Relaxed structures: OsSb on amorphous ZrO2

The learned potential PET-MAD made the oxide and the electrode by melting and quenching. DFT then relaxed the atoms toward forces of 0.1 eV/Å.

A periodic stack of oxide and electrode (O84Os28Sb28Zr42), relaxed in r2SCAN:
182
Lattice="10.5 0 0 0 10.5 0 0 0 27.6006" pbc="T T T"
Zr 3.606 2.755 0.025
Zr 1.273 6.142 0.236
Zr 9.597 9.539 0.49
O 8.268 7.83 0.622
Zr 10.221 2.549 0.754
Zr 6.967 1.23 0.911
O 0.665 4.408 1.041
O 0.424 0.575 1.139
O 3.704 0.687 1.145
O 5.451 2.925 1.126
O 0.422 7.929 1.095
O 5.254 8.342 1.156
O 8.189 2.999 1.311
Zr 6.933 4.622 1.705
O 5.053 5.816 1.736
O 7.915 10.048 1.656
O 2.79 2.876 1.966
O 2.302 6.254 2.102
O 2.765 8.977 2.065
Zr 7.295 8.155 2.288
Zr 2.073 0.402 2.362
Zr 4.031 7.403 2.601
O 7.797 6.124 2.768
O 6.128 1.099 2.9
O 0.121 2.669 2.872
Zr 1.528 4.264 3.092
Zr 0.979 7.794 3.098
Zr 4.579 2.603 3.159
O 9.02 8.277 3.42
O 6.168 3.994 3.533
O 0.208 5.898 3.484
O 0.786 9.806 3.578
O 5.696 7.987 3.773
O 8.773 0.865 3.993
O 3.122 1.121 3.957
O 3.426 4.243 4.038
O 2.76 7.551 4.279
Zr 9.048 6.412 4.551
Zr 6.842 0.845 4.849
Zr 9.799 2.548 4.84
O 1.096 3.652 5.027
O 8.802 4.443 4.957
Zr 9.772 9.853 5.019
O 5.216 2.218 5.121
O 0.115 7.832 5.355
Zr 6.648 4.136 5.466
O 7.774 9.499 5.625
O 7.25 6.446 5.669
Zr 6.083 8.154 5.743
O 7.72 2.388 5.838
O 5.325 10.187 5.783
Zr 3.555 0.724 5.883
O 10.434 0.984 5.94
Zr 3.061 4.174 6.063
Zr 2.467 7.698 6.224
O 5.02 4.602 6.446
O 2.415 9.723 6.495
O 4.423 7.675 6.62
O 2.214 5.807 6.816
O 3.011 2.335 6.887
Sb 1.183 3.126 9.269
Sb 8.301 2.419 9.45
Sb 4.728 2.48 9.387
Sb 1.494 10.331 9.38
Sb 6.486 0.1 9.833
Sb 5.96 5.931 10.5
Sb 2.823 5.532 10.745
Os 10.409 1.38 10.833
Os 2.757 1.714 10.927
Sb 9.063 9.554 10.868
Sb 9.611 5.307 11.025
Sb 3.779 9.525 11.144
Os 7.365 3.933 11.514
Os 4.596 3.652 11.731
Os 7.839 1.258 11.927
Os 1.262 3.65 11.936
Os 5.159 1.113 12.148
Sb 7.235 7.733 12.837
Sb 1.332 0.541 12.899
Os 9.524 3.008 12.861
Os 5.857 5.403 13.233
Os 2.958 4.982 13.391
Os 3.225 2.282 13.544
Sb 0.626 6.454 13.519
Os 8.481 5.246 13.615
Os 6.596 10.155 13.737
Os 6.792 3.028 13.764
Os 3.684 9.955 13.763
Sb 4.108 7.309 14.001
Sb 8.778 0.831 14.501
Os 0.892 3.231 14.733
Os 5.044 1.335 14.961
Os 4.68 3.91 15.156
Os 8.806 3.312 15.415
Sb 0.785 9.356 15.46
Os 6.882 5.189 15.695
Sb 8.599 7.265 15.678
Os 10.435 5.354 15.769
Os 2.443 5.039 15.884
Os 2.828 2.2 16.229
Sb 6.117 9.167 16.196
Os 3.344 9.306 16.212
Os 0.217 1.406 16.333
Os 4.408 6.881 16.596
Sb 6.634 2.691 16.813
Os 1.771 7.258 16.782
Sb 4.477 0.656 17.77
Sb 4.049 4.141 17.788
Sb 9.427 3.172 18.038
Sb 6.496 6.261 18.047
Os 1.016 9.632 18.052
Sb 9.082 0.142 18.201
Sb 1.132 5.103 18.39
Sb 10.01 7.525 18.407
Sb 1.612 1.632 18.644
Sb 3.157 8.207 18.836
O 6.828 3.519 20.563
O 4.89 5.646 20.832
O 5.633 0.415 21.06
O 8.668 5.586 21.102
O 7.258 8.418 21.247
O 3.659 2.393 21.286
Zr 6.8 6.513 21.334
O 1.332 7.424 21.335
O 8.348 1.454 21.521
O 2.099 5.01 21.465
Zr 5.208 3.675 21.636
Zr 0.139 5.768 21.601
O 0.012 3.611 21.699
O 1.71 0.844 21.926
Zr 8.406 3.386 21.855
Zr 3.383 6.686 21.921
Zr 1.069 9.428 21.854
O 3.204 9.036 21.962
Zr 7.278 10.359 22.008
Zr 3.957 0.394 22.127
O 9.576 9.49 22.241
Zr 1.975 3.095 22.331
O 5.326 7.241 22.685
O 6.745 4.881 22.765
O 3.801 4.38 23.091
O 5.905 2.548 23.357
O 10.342 6.029 23.484
O 5.593 10.164 23.542
O 3.369 1.281 23.92
O 8.798 3.334 23.934
O 3.007 6.803 23.891
O 1.039 8.993 23.905
O 7.984 0.353 24.131
O 1.529 3.548 24.323
Zr 9.443 9.43 24.257
O 7.771 8.12 24.388
Zr 5.69 8.195 24.376
Zr 6.431 4.248 24.69
O 10.454 0.714 24.933
Zr 5.335 1.312 25.013
Zr 3.163 4.842 24.951
Zr 10.094 4.868 25.116
O 8.048 5.42 25.151
O 5.104 5.787 25.226
Zr 8.778 1.859 25.348
Zr 2.234 8.077 25.307
O 4.048 9.017 25.299
Zr 1.896 1.072 25.447
O 4.494 3.279 25.578
O 1.535 6.019 25.736
O 6.88 2.491 25.841
O 9.563 8.759 26.227
Zr 8.109 7.09 26.342
O 3.811 1.052 26.36
O 9.827 3.268 26.41
O 6.116 7.797 26.365
O 1.95 9.816 26.478
O 9.879 6.059 26.792
O 1.679 2.302 27.017
O 5.954 0.214 27.061
O 3.333 4.848 27.214
O 3.146 7.524 27.221
O 8.811 0.967 27.329
Zr 4.965 6.358 27.338
O 6.855 5.508 27.488
Zr 4.076 9.65 27.461

A periodic stack of oxide and electrode (O84Os28Sb28Zr42), relaxed in r2SCAN:
182
Lattice="10.5 0 0 0 10.5 0 0 0 27.7919" pbc="T T T"
O 3.113 8.267 0.008
Zr 7.014 5.076 0.145
Zr 7.186 0.566 0.423
Zr 2.088 2.639 0.38
O 5.911 9.293 0.365
O 3.049 0.793 0.58
Zr 9.449 2.903 0.663
O 0.656 4.267 0.972
O 3.009 6.028 1.299
O 0.378 1.698 1.484
O 0.235 6.855 1.458
Zr 9.172 8.396 1.478
O 7.809 2.345 1.654
O 8.715 4.721 1.661
Zr 2.109 8.049 1.788
O 3.422 2.99 1.925
O 5.961 4.652 1.946
O 5.807 0.786 2.04
O 0.485 9.303 2.098
O 8.508 10.278 2.319
O 3.521 9.415 2.487
Zr 3.896 0.989 2.56
Zr 3.956 4.883 2.682
Zr 0.099 5.282 2.848
O 8.125 7.402 2.767
Zr 10.457 0.5 3.137
Zr 7.473 3.939 3.186
O 1.962 1.069 3.567
O 1.828 4.581 3.687
O 4.742 6.459 3.721
O 2.377 7.441 3.67
O 6.071 9.176 3.749
Zr 7.117 0.495 3.827
O 6.276 2.542 3.931
O 8.965 1.589 4.091
O 9.377 4.234 4.101
Zr 4.232 8.493 4.283
O 10.414 6.639 4.396
O 4.32 0.609 4.573
O 4.176 3.947 4.607
Zr 7.282 7.709 4.567
O 7.147 5.458 4.717
O 8.26 9.488 4.924
O 0.343 10.197 5.079
Zr 2.255 0.562 5.464
Zr 2.122 3.86 5.594
Zr 1.583 7.072 5.572
Zr 5.117 5.591 5.695
O 2.858 9.061 5.663
O 0.76 2.317 5.772
Zr 5.285 2.369 5.757
Zr 9.207 5.396 5.849
O 5.541 7.589 5.795
O 7 1.245 5.892
Zr 9.173 1.944 6.117
O 3.13 5.816 6.146
O 0.701 5.159 6.333
O 8.467 7.273 6.272
O 3.247 2.179 6.375
Zr 9.529 9.18 6.47
O 8.722 3.732 6.81
O 5.654 4.003 6.781
O 0.597 8.075 6.912
O 9.401 0.453 7.368
Sb 10.183 3.458 9.588
Sb 1.831 8.117 9.6
Sb 7.667 6.161 9.67
Sb 8.815 8.867 9.712
Sb 2.072 5.178 9.82
Sb 0.959 0.548 10.16
Sb 4.125 2.735 10.265
Os 10.135 6.672 10.575
Sb 7.375 2.045 10.844
Sb 4.897 10.035 11.239
Os 8.729 4.499 11.471
Os 9.19 0.073 11.713
Sb 4.975 6.292 11.837
Os 2.299 1.784 12.026
Os 2.264 6.921 12.01
Os 2.344 9.555 12.027
Os 10.2 2.336 12.062
Os 3.104 4.291 12.218
Os 0.604 4.857 12.374
Os 0.038 8.593 12.383
Os 5.059 1.987 12.63
Sb 6.739 4.111 13.097
Os 9.338 6.487 13.084
Sb 7.69 8.733 13.064
Os 4.379 8.427 13.378
Os 3.491 0.43 13.807
Os 0.753 0.288 13.89
Os 1.23 2.975 14.046
Os 9.36 3.929 14.015
Sb 8.419 1.302 14.114
Os 5.955 0.015 14.196
Os 3.351 6.055 14.169
Os 1.916 8.248 14.275
Sb 3.99 3.395 14.659
Os 0.781 5.846 14.863
Os 9.854 8.448 14.866
Sb 8.152 6.473 15.443
Sb 5.2 7.054 15.748
Os 2.458 1.52 15.909
Os 3.931 9.459 15.879
Os 10.241 1.754 16.053
Os 1.245 9.718 16.36
Os 9.041 4.329 16.622
Os 2.658 7.177 16.582
Sb 1.199 3.972 16.713
Sb 6.036 0.232 16.755
Sb 9.054 9.932 16.999
Sb 6.372 4.157 17.153
Sb 0.149 7.269 17.219
Sb 3.933 2.388 18.03
Sb 8.525 2.285 18.179
Sb 1.126 1.067 18.364
Sb 3.074 9.136 18.371
Sb 3.25 5.401 18.529
Sb 8.847 5.592 18.951
Sb 6.098 5.582 19.587
O 4.792 8.861 20.727
O 8.276 8.258 20.782
O 0.808 4.592 20.951
O 1.563 7.641 21.247
O 5.809 2.009 21.403
O 3.427 3.92 21.534
O 8.652 2.902 21.562
Zr 2.393 5.571 21.64
Zr 10.022 8.013 21.693
Zr 6.525 8.596 21.682
Zr 3.228 8.825 21.981
O 9.319 6.031 22.25
O 10.038 9.938 22.154
O 2.995 0.486 22.34
Zr 4.138 2.305 22.333
Zr 9.977 4.107 22.286
O 3.81 6.851 22.54
Zr 7.1 2.583 22.805
O 7.193 10.128 22.818
O 6.676 7.03 22.944
O 4.862 8.985 23.332
O 5.609 3.833 23.491
O 1.624 5.517 23.603
O 1.802 9.002 23.711
O 9.663 8 23.804
O 0.337 3.142 23.921
Zr 9.098 10.102 23.892
O 5.403 1.543 24.012
O 8.373 4.107 23.973
Zr 8.358 6.191 24.092
Zr 2.01 0.456 24.188
O 3.007 2.563 24.199
O 8.123 1.482 24.286
Zr 4.966 6.934 24.261
Zr 5.931 10.21 24.597
O 0.077 0.626 24.831
Zr 1.125 7.33 24.9
Zr 1.855 4.008 25.065
O 10.039 5.843 25.241
O 7.662 9.293 25.244
O 4.25 5.184 25.309
O 3.115 7.374 25.311
Zr 9.36 2.677 25.364
Zr 4.966 3.156 25.404
O 6.869 6.476 25.416
O 3.372 0.076 25.522
O 5.235 8.568 25.786
O 0.679 2.856 26.518
O 1.743 5.504 26.52
O 5.785 0.795 26.596
O 3.286 3.27 26.709
O 0.425 7.77 26.682
O 6.281 3.684 26.761
Zr 6.979 8.108 26.844
O 8.917 4.254 26.918
O 8.667 1.618 27.063
Zr 3.592 6.362 27.057
Zr 10.319 5.871 27.322
Zr 4.171 9.947 27.267
O 5.578 6.461 27.653
O 8.366 9.418 27.734
O 8.376 6.799 27.774

A periodic stack of oxide and electrode (O84Os28Sb28Zr42), relaxed in r2SCAN:
182
Lattice="10.5 0 0 0 10.5 0 0 0 27.5912" pbc="T T T"
O 2.305 1.792 0.146
Zr 3.932 0.214 0.207
O 4.952 5.028 0.169
Zr 6.999 9.102 0.184
O 8.845 2.881 0.329
Zr 3.254 3.734 0.287
Zr 6.988 1.771 0.352
O 4.887 2.187 0.533
O 0.945 7.765 0.555
O 0.166 0.426 0.862
O 8.951 8.419 0.925
O 8.124 0.22 1.017
O 2.169 5.295 1.06
O 2.446 9.839 1.117
O 7.261 5.631 1.206
O 5.692 10.391 1.299
Zr 5.29 6.399 1.627
O 0.62 2.96 1.74
O 10.023 5.44 1.692
O 3.92 7.83 1.881
O 6.573 8.027 2.088
Zr 1.748 1.191 2.205
O 6.977 2.647 2.222
Zr 1.897 8.232 2.317
O 3.247 3.306 2.393
Zr 9.059 3.385 2.386
Zr 8.53 6.757 2.472
Zr 9.386 10.065 2.521
O 3.743 0.738 2.554
Zr 5.11 2.189 2.937
Zr 1.588 4.515 2.985
Zr 4.951 9.404 3.09
O 0.944 10.014 3.136
O 10.018 8.046 3.237
O 9.452 1.553 3.277
O 8.12 4.843 3.428
O 5.248 5.738 3.458
O 1.811 6.513 3.544
O 5.869 0.521 3.961
O 3.144 9.044 3.962
O 10.348 3.934 4.113
O 8.325 9.737 4.194
O 1.697 1.732 4.276
O 8.041 6.967 4.584
O 4.952 2.983 4.756
O 2.351 4.465 4.936
O 5.696 8.563 4.88
Zr 5.731 6.534 5.17
Zr 1.921 10.165 5.17
Zr 10.221 2.056 5.317
Zr 8.804 5.041 5.301
Zr 9.602 8.344 5.389
Zr 2.015 6.421 5.573
Zr 6.933 10.044 5.595
O 10.406 0.052 5.66
O 1.232 8.331 5.813
O 8.513 3.09 5.902
O 10.297 6.269 5.888
Zr 2.888 2.679 6
O 3.956 6.579 6.013
O 3.183 0.688 6.232
O 6.81 5.097 6.158
Zr 6.153 3.075 6.348
O 6.668 1.198 6.644
O 8.148 8.844 6.644
O 1.022 2.694 6.671
O 4.401 3.154 7.263
Sb 2.525 5.703 8.784
Sb 5.668 0.77 9.332
Sb 5.204 4.661 9.479
Sb 2.657 8.398 9.461
Sb 8.394 2.327 9.879
Sb 10.418 7.58 10.325
Sb 7.975 9.918 10.524
Sb 8.662 5.187 10.644
Sb 5.263 8.153 10.757
Sb 1.228 3.669 10.88
Os 5.999 2.688 11.169
Sb 3.45 1.466 11.443
Os 2.042 6.269 11.353
Os 6.135 5.65 11.698
Os 3.772 4.163 11.836
Os 5.793 0.063 11.96
Os 8.042 1.425 12.384
Os 4.205 6.762 12.709
Sb 0.204 0.748 12.765
Os 7.63 4.001 12.949
Os 0.021 4.899 12.974
Sb 1.797 8.433 13.046
Sb 9.04 7.067 13.109
Os 1.802 2.841 13.476
Os 4.314 9.189 13.545
Os 5.983 2.109 13.732
Os 2.448 5.296 13.861
Os 5.242 4.598 13.962
Sb 6.932 9.127 14.088
Os 9.636 2.725 14.172
Os 7.024 6.273 14.658
Sb 3.6 0.881 14.835
Os 0.577 6.944 14.902
Os 4.499 7.139 15.115
Os 7.685 0.926 15.216
Os 1.048 1.052 15.387
Os 7.305 3.617 15.406
Os 0.798 4.294 15.443
Os 3.278 3.449 15.622
Sb 9.94 9.474 15.575
Os 2.613 8.823 15.965
Os 5.293 9.618 16.114
Sb 9.074 5.615 16.325
Os 5.541 2.066 16.407
Os 2.631 6.088 16.406
Os 5.32 5.026 16.537
Sb 9.528 2.198 16.771
Sb 6.613 7.414 17.14
Sb 0.72 7.585 17.577
Sb 6.997 0.304 17.783
Sb 1.535 0.21 17.885
Sb 1.56 4.21 18.024
Sb 6.938 3.704 18.133
Sb 3.689 2.265 18.294
Sb 3.996 9.033 18.279
Sb 4.076 6.04 18.69
O 1.129 5.964 20.584
O 2.026 9.278 21.042
O 4.319 0.811 21.106
O 6.453 3.308 21.221
O 3.448 3.95 21.196
O 9.477 8.024 21.23
O 6.081 8.985 21.285
Zr 4.042 9.394 21.471
O 0.181 1.181 21.713
Zr 2.758 5.728 21.711
Zr 0.281 9.651 21.791
Zr 4.641 2.586 21.889
O 9.227 4.335 21.893
Zr 10.275 6.176 21.989
O 4.075 7.251 22.059
O 6.615 6.167 22.215
Zr 7.582 8.204 22.198
Zr 7.3 4.285 22.635
Zr 10.318 2.767 22.786
O 1.067 4.483 22.956
O 1.307 7.096 22.988
O 8.624 9.819 23.085
O 8.871 6.777 23.445
O 3.635 9.836 23.475
O 3.465 2.161 23.622
O 5.697 3.464 23.608
O 0.975 9.713 23.629
O 8.589 2.373 23.732
O 3.569 5.228 23.651
Zr 5.154 6.473 23.745
O 6.139 0.7 23.995
O 6.535 8.231 24.096
Zr 2.247 0.625 24.416
O 0.994 2.309 24.501
Zr 8.137 0.504 24.601
Zr 2.159 4.173 24.733
Zr 1.853 7.876 24.762
O 6.766 5.59 24.851
O 3.96 7.711 24.862
Zr 5.107 9.502 24.972
Zr 5.206 2.279 25.12
Zr 8.358 7.21 25.317
O 3.921 0.68 25.719
O 1.852 6.015 25.659
O 10.445 7.638 25.78
O 3.717 3.521 25.88
O 9.806 0.801 25.991
O 8.435 9.191 25.986
O 1.732 9.653 25.968
O 6.685 3.114 26.308
O 6.651 0.428 26.354
O 9.015 5.598 26.505
O 1.1 3.916 26.679
O 6.84 7.237 26.823
Zr 6.982 5.074 26.879
O 4.926 9.089 26.92
Zr 10.339 9.377 26.97
Zr 0.156 2.178 27.244
Zr 0.471 5.942 27.348

A periodic stack of oxide and electrode (O84Os28Sb28Zr42), relaxed in r2SCAN:
182
Lattice="10.5 0 0 0 10.5 0 0 0 27.7075" pbc="T T T"
O 6.016 3.929 0.039
Zr 7.219 8.784 0.032
Zr 3.573 9.61 0.044
Zr 7.642 5.393 0.143
O 8.048 0.136 0.166
O 8.585 3.202 0.164
Zr 6.719 1.907 0.292
Zr 4.138 5.948 0.419
O 2.139 6.179 0.594
O 10.375 1.427 0.966
O 8.288 7.357 1.103
O 0.531 3.901 1.219
O 3.912 7.959 1.216
O 10.431 9.196 1.318
O 2.597 0.109 1.439
O 5.191 1.503 1.668
O 3.427 4.283 1.675
O 6.161 9.166 1.882
O 5.558 6.137 2.036
O 0.206 6.664 1.974
O 8.014 4.727 2.081
O 7.6 1.883 2.217
Zr 9.284 3.037 2.192
Zr 1.554 5.164 2.382
Zr 0.899 0.32 2.457
Zr 3.912 2.568 2.79
Zr 4.939 7.84 2.966
Zr 9.476 7.985 2.963
Zr 6.62 0.309 3.141
O 8.415 9.762 3.302
O 2.153 1.768 3.462
Zr 6.734 5.21 3.539
O 10.07 1.637 3.551
O 10.294 4.243 3.646
O 2.997 7.065 3.619
O 5.203 3.827 3.825
O 7.988 6.858 3.992
O 0.457 9.433 3.953
O 2.439 4.258 4.217
O 4.966 1.28 4.281
O 5.758 9.202 4.384
O 5.478 6.529 4.697
O 0.042 6.951 4.667
O 7.5 1.162 4.941
Zr 0.807 2.813 4.876
O 7.659 4.091 4.963
Zr 1.858 7.934 5.032
Zr 9.281 0.191 5.08
Zr 3.817 5.347 5.297
Zr 9.391 5.381 5.427
Zr 6.002 2.668 5.543
O 2.94 9.518 5.61
Zr 7.139 7.798 5.862
O 0.174 1.289 5.995
O 8.601 9.103 6.04
Zr 4.778 10.152 5.961
O 0.145 4.156 6.239
O 2.613 6.581 6.252
O 4.806 4.092 6.4
O 8.143 6.321 6.676
O 5.397 1.326 6.853
O 5.712 8.69 6.946
Sb 6.802 9.986 9.319
Sb 4.137 0.38 9.594
Sb 8.355 3.876 9.609
Sb 8.506 7.075 10.204
Sb 4.674 7.2 10.184
Sb 5.535 3.22 10.418
Sb 0.586 4.993 10.492
Sb 1.183 2.11 10.784
Sb 8.694 0.616 11.356
Os 6.598 8.522 11.615
Os 3.974 9.29 11.633
Os 6.03 0.677 11.695
Sb 1.425 8.699 11.728
Os 7.364 4.919 11.881
Os 9.447 3.129 11.951
Os 9.348 8.574 12.248
Sb 2.549 5.474 12.64
Os 9.553 5.92 12.597
Sb 3.65 1.942 12.758
Os 5.059 6.754 12.816
Os 7.007 2.603 12.909
Os 4.921 4.323 12.866
Os 0.953 1.813 13.395
Os 7.526 7.175 13.588
Os 7.722 9.963 13.694
Os 2.564 10.247 13.718
Os 5.182 9.697 13.793
Os 10.411 10.179 13.923
Os 3.05 7.789 13.992
Sb 10.334 4.054 14.348
Os 8.984 1.752 14.446
Os 9.874 7.628 14.621
Sb 6.85 4.868 14.752
Os 1.256 6.166 14.971
Sb 6.364 1.534 15.294
Os 5.412 7.559 15.292
Sb 3.763 4.393 15.462
Os 1.18 9.023 15.921
Os 3.781 9.501 15.912
Sb 1.986 1.157 16.007
Os 9.069 9.916 16
Os 7.92 7.345 16.266
Os 6.501 9.617 16.405
Os 3.205 6.991 16.52
Sb 9.636 1.98 16.985
Os 5.708 5.705 17.103
Sb 1.133 5.385 17.544
Sb 8.28 5.159 17.679
Sb 5.582 3.117 17.873
Sb 9.875 8.212 17.93
Sb 4.764 0.026 18.229
Sb 2.457 8.785 18.315
Sb 8.034 0.131 18.464
Sb 6.435 7.898 18.541
Sb 2.702 3.07 18.597
Sb 3.888 5.74 18.992
O 0.344 9.94 21.049
O 7.389 2.313 21.133
O 0.51 2.928 21.12
O 7.411 5.754 21.11
O 0.111 6.497 21.443
O 5.653 0.019 21.461
O 2.916 1.077 21.461
O 2.717 7.92 21.618
O 5.205 7.856 21.586
Zr 7.522 0.383 21.72
O 4.854 4.182 21.715
Zr 0.817 1.171 21.981
Zr 6.918 3.981 21.972
Zr 0.286 4.667 22.122
Zr 3.963 6.281 22.14
Zr 0.757 8.333 22.068
Zr 7.05 7.294 22.197
Zr 3.966 9.715 22.247
O 8.276 8.949 22.289
Zr 3.543 2.757 22.48
O 2.406 4.778 22.494
O 9.365 1.168 22.778
O 8.839 4.246 22.991
O 2.077 9.728 23.291
O 5.677 6.184 23.444
O 1.716 2.252 23.552
O 4.276 1.188 23.704
O 7.129 0.307 23.786
O 6.592 3.17 23.819
O 3.242 6.886 24.035
O 8.125 7.024 24.045
O 0.085 8.455 24.033
O 4.76 9.041 24.038
O 0.44 5.216 24.089
Zr 8.38 2.028 24.366
O 3.778 3.647 24.389
Zr 8.658 9.106 24.481
Zr 9.023 5.373 24.845
Zr 2.313 5.194 24.851
Zr 2.187 8.572 25.055
Zr 5.456 0.238 25.193
Zr 5.319 7.259 25.254
O 9.237 0.36 25.381
Zr 2.666 1.88 25.362
O 9.524 3.306 25.391
Zr 5.554 3.691 25.584
O 6.778 8.863 25.574
O 7.241 4.986 25.759
O 3.227 10.388 25.791
O 6.898 1.843 25.921
O 1.395 6.771 25.89
O 4.316 5.411 26.104
O 1.857 3.717 26.221
O 4.487 2.073 26.322
O 0.954 1.318 26.395
O 3.806 7.971 26.369
O 9.216 8.52 26.577
O 9.547 5.69 26.901
O 1.344 9.074 26.929
Zr 0.123 3.055 27.095
O 6.157 6.903 27.239
Zr 10.089 10.372 27.221
O 5.459 10.238 27.256
Zr 0.339 7.265 27.644

A periodic stack of oxide and electrode (O84Os28Sb28Zr42), relaxed in r2SCAN:
182
Lattice="10.5 0 0 0 10.5 0 0 0 27.2686" pbc="T T T"
Zr 1.842 2.571 0.139
Zr 1.756 8.218 0.194
Zr 9.5 0.426 0.363
O 0.201 9.352 0.39
Zr 7.323 3.073 0.678
Zr 9.629 5.722 0.729
O 3.146 4.091 0.795
O 3.492 6.619 1.109
O 5.684 9.818 1.116
O 3.122 1.283 1.18
O 0.829 6.642 1.202
O 0.599 4.025 1.284
O 6.097 7.236 1.437
O 2.89 9.202 1.514
O 0.522 1.465 1.561
O 5.842 1.878 1.721
O 5.762 4.494 1.719
O 8.367 9.568 1.767
O 8.475 4.408 1.907
O 8.426 1.67 1.995
Zr 2.153 5.309 2.148
O 8.853 6.899 2.239
Zr 4.36 8.068 2.418
Zr 6.903 0.175 2.634
Zr 2.047 0.388 2.679
Zr 7.071 6.015 2.799
Zr 10.059 2.787 2.927
Zr 5.182 3.147 3.21
O 0.622 9.376 3.299
Zr 9.254 8.527 3.445
O 2.728 7.042 3.524
O 3.409 4.417 3.626
O 0.478 4.615 3.719
O 5.56 9.366 3.685
O 3.706 1.786 3.752
O 5.273 6.728 3.791
O 1.15 1.824 4.027
O 3.05 9.786 4.041
O 6.633 4.331 4.154
O 6.134 1.48 4.284
O 8.11 10.012 4.329
O 7.666 7.312 4.367
O 9.21 2.107 4.73
O 10.416 7.343 4.818
Zr 1.718 8.392 4.973
Zr 4.457 0.284 5.113
Zr 3.904 6.079 5.242
Zr 2.764 3.034 5.258
Zr 6.138 8.171 5.374
Zr 0.17 5.38 5.515
O 4.032 8.191 5.702
Zr 7.649 1.085 5.846
O 4.317 4.146 5.938
O 2.003 6.291 5.978
O 1.02 9.985 5.963
Zr 0.282 1.329 6.056
Zr 6.891 4.568 6.131
O 8.802 5.043 6.113
O 3.19 1.362 6.243
O 1.014 3.436 6.192
O 6.108 10.094 6.242
O 5.817 6.344 6.341
O 6.898 2.715 6.735
O 9.187 0.745 7.011
Sb 2.476 9.456 8.908
Sb 1.375 1.634 9.239
Sb 8.975 6.666 9.195
Sb 4.306 1.529 9.258
Sb 6.009 7.591 9.768
Sb 7.02 0.257 10.192
Os 4.571 9.673 10.612
Sb 3.256 7.16 10.787
Sb 0.519 5.581 10.979
Sb 0.105 9.344 11.018
Os 8.136 8.33 11.169
Sb 5.926 4.318 11.342
Sb 9.018 2.764 11.398
Os 8.386 5.496 11.571
Os 0.642 1.287 11.831
Os 5.222 1.698 11.84
Sb 2.658 3.35 11.896
Sb 2.968 0.275 12.473
Os 6.474 9.867 12.707
Os 4.415 5.902 12.849
Os 9.917 7.303 12.848
Os 6.677 7.281 12.93
Os 1.938 6.9 13.132
Os 4.165 8.505 13.165
Os 9.147 9.863 13.359
Os 7.388 1.743 13.486
Os 5.276 3.465 13.94
Sb 7.774 4.388 13.915
Sb 10.027 1.72 14.176
Os 2.697 4.636 14.313
Os 5.03 0.763 14.355
Sb 0.13 5.39 14.745
Sb 0.718 8.797 14.747
Os 8.261 7.975 14.923
Os 5.722 8.621 15.046
Os 6.19 6.057 15.173
Sb 3.031 2.228 15.319
Os 3.69 6.889 15.255
Os 7.49 10.418 15.266
Os 3.1 9.588 15.505
Os 6.508 2.364 15.969
Os 0.583 3.128 16.159
Os 4.388 4.341 16.295
Os 8.363 4.709 16.445
Os 10.004 7.144 16.578
Os 1.969 5.489 16.787
Sb 5.423 0.077 17.126
Sb 1.316 0.57 17.279
Sb 8.831 2.246 17.387
Sb 9.068 9.641 17.419
Sb 7.402 6.96 17.483
Sb 1.854 8.073 17.599
Sb 4.321 6.486 17.894
Sb 2.643 3.332 18.153
Sb 6.346 3.832 18.151
Sb 10.29 5.021 18.319
O 2.375 0.611 20.573
O 2.889 7.635 20.845
O 10.057 6.886 20.87
O 7.15 1.359 21.049
O 10.335 2.634 21.139
O 1.826 4.51 21.098
O 4.79 5.068 21.243
Zr 1.813 2.273 21.424
O 8.413 4.423 21.356
O 6.817 7.133 21.426
O 4.989 9.928 21.518
Zr 10.376 5.074 21.611
Zr 2.938 9.455 21.589
Zr 8.48 2.404 21.947
Zr 3.135 5.932 21.89
Zr 6.602 5.251 21.952
O 3.689 2.472 22.211
Zr 5.496 1.354 22.319
Zr 10.11 8.106 22.425
O 1.002 9.584 22.365
O 8.364 9.108 22.483
Zr 6.24 8.613 22.554
O 6.63 3.147 22.759
O 1.27 6.645 22.879
O 4.498 7.596 23.198
O 6.51 0.043 23.519
O 1.523 1.791 23.51
O 0.119 4.161 23.459
O 9.334 6.51 23.549
O 3.179 9.828 23.634
O 2.889 4.875 23.7
O 9.075 1.441 23.753
O 6.451 5.504 23.945
O 5.002 2.029 24.247
Zr 3.193 2.939 24.31
Zr 8.296 10.024 24.377
Zr 1.325 10.396 24.424
O 10.176 9.198 24.504
Zr 1.163 5.622 24.632
O 8.312 3.915 24.69
O 7.193 8.18 24.724
Zr 6.292 3.515 24.855
Zr 10.001 2.865 25.013
Zr 3.879 8.304 25.009
Zr 8.123 6.112 25.053
O 1.458 3.65 25.642
O 4.477 4.215 25.632
O 2.329 6.954 25.739
O 2.353 9.456 25.946
O 5.09 9.7 25.941
O 0.394 1.131 26.028
O 3.17 1.713 26.023
O 10.034 5.443 26.001
O 5.175 7.14 26.243
O 8.008 10.149 26.428
O 6.239 2.077 26.494
O 6.851 4.711 26.657
O 8.993 2.524 26.893
O 8.23 7.046 26.917
Zr 6.692 8.471 26.952
Zr 4.739 0.836 27.08
Zr 4.817 5.366 27.236
